Relaxed structures from a DFT study of BH3 adsorbed on Mo(110) precovered with 5.3 Cl per nm²

They can include metastable forms and reference structures, such as a clean host or a free molecule. Learned potentials proposed many of the starting structures, and made any amorphous part.

A slab (BCl6H3Mo64), relaxed in rev-vdW-DF2 with the first 32 atoms held:
74
Lattice="10.9074 0 0 -3.6358 10.2836 0 0 0 22.5" pbc="T T F"
Mo 0 0 6
Mo 2.727 0 6
Mo 5.454 0 6
Mo 8.181 0 6
Mo -0.909 2.571 6
Mo 1.818 2.571 6
Mo 4.545 2.571 6
Mo 7.272 2.571 6
Mo -1.818 5.142 6
Mo 0.909 5.142 6
Mo 3.636 5.142 6
Mo 6.363 5.142 6
Mo -2.727 7.713 6
Mo 0 7.713 6
Mo 2.727 7.713 6
Mo 5.454 7.713 6
Mo 0.909 1.285 8.226
Mo 3.636 1.285 8.226
Mo 6.363 1.285 8.226
Mo 9.089 1.285 8.226
Mo 0 3.856 8.226
Mo 2.727 3.856 8.226
Mo 5.454 3.856 8.226
Mo 8.181 3.856 8.226
Mo -0.909 6.427 8.226
Mo 1.818 6.427 8.226
Mo 4.545 6.427 8.226
Mo 7.272 6.427 8.226
Mo -1.818 8.998 8.226
Mo 0.909 8.998 8.226
Mo 3.636 8.998 8.226
Mo 6.363 8.998 8.226
Mo -0.891 2.554 10.423
Mo 1.836 2.574 10.45
Mo 4.525 2.585 10.438
Mo 2.748 7.701 10.423
Mo 8.168 7.722 10.428
Mo 7.277 2.575 10.483
Mo 0.912 5.14 10.454
Mo 3.639 5.124 10.45
Mo 6.369 5.144 10.459
Mo 9.089 5.13 10.476
Mo 0.011 7.717 10.476
Mo 5.457 7.716 10.478
Mo -0.909 10.277 10.459
Mo 1.816 10.277 10.483
Mo 4.566 10.269 10.538
Mo 7.27 10.279 10.478
Mo 6.286 1.34 12.538
Mo 0.886 1.293 12.566
Mo 0.018 3.846 12.642
Mo 8.277 3.764 12.61
Mo 2.731 3.853 12.57
Mo 1.834 6.414 12.642
Mo 4.529 6.447 12.566
Mo -0.98 6.477 12.604
Mo 1.029 8.937 12.61
Mo 3.603 1.268 12.713
Mo 5.459 3.893 12.713
Mo 7.294 6.38 12.662
Mo 6.532 8.879 12.702
Mo -1.766 8.993 12.662
Mo 9.052 1.326 12.761
Mo 3.586 9.02 12.761
B 0.388 5.509 14.194
H -0.627 6.228 14.529
Cl 10.598 0.435 14.579
Cl 7.342 0.594 14.596
Cl 3.863 3.053 14.603
H 0.238 4.323 14.62
Cl 7.091 4.699 14.587
H 1.456 6.045 14.621
Cl 4.94 7.86 14.579
Cl -0.248 9.745 14.586

A slab (BCl6H3Mo64), relaxed in rev-vdW-DF2 with the first 32 atoms held:
74
Lattice="10.9074 0 0 -3.6358 10.2836 0 0 0 22.5" pbc="T T F"
Mo 0 0 6
Mo 2.727 0 6
Mo 5.454 0 6
Mo 8.181 0 6
Mo -0.909 2.571 6
Mo 1.818 2.571 6
Mo 4.545 2.571 6
Mo 7.272 2.571 6
Mo -1.818 5.142 6
Mo 0.909 5.142 6
Mo 3.636 5.142 6
Mo 6.363 5.142 6
Mo -2.727 7.713 6
Mo 0 7.713 6
Mo 2.727 7.713 6
Mo 5.454 7.713 6
Mo 0.909 1.285 8.226
Mo 3.636 1.285 8.226
Mo 6.363 1.285 8.226
Mo 9.089 1.285 8.226
Mo 0 3.856 8.226
Mo 2.727 3.856 8.226
Mo 5.454 3.856 8.226
Mo 8.181 3.856 8.226
Mo -0.909 6.427 8.226
Mo 1.818 6.427 8.226
Mo 4.545 6.427 8.226
Mo 7.272 6.427 8.226
Mo -1.818 8.998 8.226
Mo 0.909 8.998 8.226
Mo 3.636 8.998 8.226
Mo 6.363 8.998 8.226
Mo -0.891 2.556 10.425
Mo 2.745 7.717 10.441
Mo 8.168 7.728 10.428
Mo 5.428 0 10.462
Mo 10.9 0.001 10.479
Mo 1.84 2.574 10.455
Mo 4.54 2.577 10.458
Mo 7.273 2.57 10.49
Mo 0.915 5.144 10.453
Mo 3.643 5.123 10.461
Mo 6.371 5.146 10.452
Mo 9.091 5.13 10.474
Mo 0.005 7.719 10.473
Mo 5.47 7.703 10.46
Mo -0.913 10.279 10.461
Mo 4.56 10.283 10.519
Mo 0.875 1.304 12.57
Mo 6.339 1.285 12.602
Mo 0.03 3.843 12.643
Mo 8.279 3.79 12.587
Mo 2.73 3.857 12.584
Mo 1.812 6.405 12.637
Mo 4.546 6.435 12.582
Mo -0.977 6.473 12.602
Mo -1.781 8.991 12.648
Mo 1.001 8.95 12.619
Mo 3.553 8.999 12.618
Mo 3.626 1.26 12.704
Mo 5.463 3.924 12.71
Mo 7.284 6.396 12.651
Mo 6.472 8.88 12.703
Mo 9.046 1.325 12.77
B 0.38 5.508 14.2
H -0.638 6.221 14.535
Cl 10.615 0.373 14.571
Cl 3.898 3.033 14.588
H 0.233 4.322 14.625
Cl 7.1 4.737 14.572
H 1.447 6.054 14.617
Cl 4.797 7.994 14.551
Cl -0.275 9.744 14.591
Cl 7.442 1.163 14.777

A slab (BCl6H3Mo64), relaxed in rev-vdW-DF2 with the first 32 atoms held:
74
Lattice="10.9074 0 0 -3.6358 10.2836 0 0 0 22.5" pbc="T T F"
Mo 0 0 6
Mo 2.727 0 6
Mo 5.454 0 6
Mo 8.181 0 6
Mo -0.909 2.571 6
Mo 1.818 2.571 6
Mo 4.545 2.571 6
Mo 7.272 2.571 6
Mo -1.818 5.142 6
Mo 0.909 5.142 6
Mo 3.636 5.142 6
Mo 6.363 5.142 6
Mo -2.727 7.713 6
Mo 0 7.713 6
Mo 2.727 7.713 6
Mo 5.454 7.713 6
Mo 0.909 1.285 8.226
Mo 3.636 1.285 8.226
Mo 6.363 1.285 8.226
Mo 9.089 1.285 8.226
Mo 0 3.856 8.226
Mo 2.727 3.856 8.226
Mo 5.454 3.856 8.226
Mo 8.181 3.856 8.226
Mo -0.909 6.427 8.226
Mo 1.818 6.427 8.226
Mo 4.545 6.427 8.226
Mo 7.272 6.427 8.226
Mo -1.818 8.998 8.226
Mo 0.909 8.998 8.226
Mo 3.636 8.998 8.226
Mo 6.363 8.998 8.226
Mo 0.012 0.009 10.444
Mo 9.987 2.571 10.447
Mo 0.002 7.704 10.438
Mo -0.911 10.273 10.446
Mo 1.813 2.579 10.467
Mo 4.546 2.566 10.469
Mo 7.26 2.593 10.509
Mo 0.904 5.138 10.46
Mo 3.638 5.127 10.462
Mo 6.379 5.144 10.454
Mo 9.09 5.137 10.459
Mo -2.731 7.747 10.451
Mo 2.739 7.719 10.47
Mo 5.447 7.721 10.461
Mo 1.811 10.271 10.459
Mo 4.533 10.279 10.501
Mo 0.857 1.281 12.612
Mo 3.653 1.335 12.581
Mo 9.153 1.256 12.579
Mo 0 3.842 12.642
Mo 2.703 3.886 12.63
Mo 1.823 6.372 12.622
Mo 7.302 6.382 12.562
Mo -0.964 6.477 12.628
Mo 4.514 6.463 12.608
Mo -1.736 8.969 12.623
Mo 0.846 9.061 12.608
Mo 6.388 1.273 12.689
Mo 8.176 3.826 12.716
Mo 5.396 3.913 12.707
Mo 3.617 8.982 12.683
Mo 6.338 9.01 12.703
B 0.382 5.505 14.208
Cl 8.037 2.023 14.602
Cl 3.882 2.931 14.595
H 0.228 4.319 14.628
Cl 6.861 4.981 14.582
H 1.455 6.043 14.618
H -0.625 6.231 14.558
Cl 4.946 7.985 14.603
Cl 2.149 9.791 14.603
Cl -2.925 9.899 14.57

A slab (BCl6H3Mo64), relaxed in rev-vdW-DF2 with the first 32 atoms held:
74
Lattice="10.9074 0 0 -3.6358 10.2836 0 0 0 22.5" pbc="T T F"
Mo 0 0 6
Mo 2.727 0 6
Mo 5.454 0 6
Mo 8.181 0 6
Mo -0.909 2.571 6
Mo 1.818 2.571 6
Mo 4.545 2.571 6
Mo 7.272 2.571 6
Mo -1.818 5.142 6
Mo 0.909 5.142 6
Mo 3.636 5.142 6
Mo 6.363 5.142 6
Mo -2.727 7.713 6
Mo 0 7.713 6
Mo 2.727 7.713 6
Mo 5.454 7.713 6
Mo 0.909 1.285 8.226
Mo 3.636 1.285 8.226
Mo 6.363 1.285 8.226
Mo 9.089 1.285 8.226
Mo 0 3.856 8.226
Mo 2.727 3.856 8.226
Mo 5.454 3.856 8.226
Mo 8.181 3.856 8.226
Mo -0.909 6.427 8.226
Mo 1.818 6.427 8.226
Mo 4.545 6.427 8.226
Mo 7.272 6.427 8.226
Mo -1.818 8.998 8.226
Mo 0.909 8.998 8.226
Mo 3.636 8.998 8.226
Mo 6.363 8.998 8.226
Mo 2.732 0 10.448
Mo 5.462 0.028 10.428
Mo -0.894 2.568 10.443
Mo 9.072 5.124 10.429
Mo 0.93 5.152 10.449
Mo -0.013 7.724 10.434
Mo 2.706 7.707 10.426
Mo 4.555 10.264 10.438
Mo 1.835 2.56 10.466
Mo 4.545 2.561 10.494
Mo 7.278 2.573 10.468
Mo 3.649 5.143 10.48
Mo 6.358 5.147 10.467
Mo -2.728 7.716 10.501
Mo 5.471 7.703 10.507
Mo 7.26 10.262 10.48
Mo 6.414 1.281 12.536
Mo 1.002 1.254 12.578
Mo -0.051 3.833 12.599
Mo 2.607 3.86 12.625
Mo 8.143 3.914 12.605
Mo -0.879 6.403 12.581
Mo 4.417 6.474 12.61
Mo 0.897 9.024 12.576
Mo 3.637 8.987 12.612
Mo 9.155 1.302 12.692
Mo 5.496 3.843 12.706
Mo 1.839 6.367 12.667
Mo 7.366 6.378 12.728
Mo -1.758 8.936 12.712
Mo 6.339 9.047 12.67
Mo 3.677 1.268 12.753
H 0.274 6.444 14.155
B -0.012 7.797 14.268
H 1.17 8.363 14.345
Cl 5.404 2.052 14.621
Cl 2.189 2.232 14.586
Cl 9.4 3.067 14.573
Cl 5.574 5.579 14.574
Cl 7.629 8.169 14.594
Cl 4.863 9.951 14.58
H -0.413 7.845 15.406
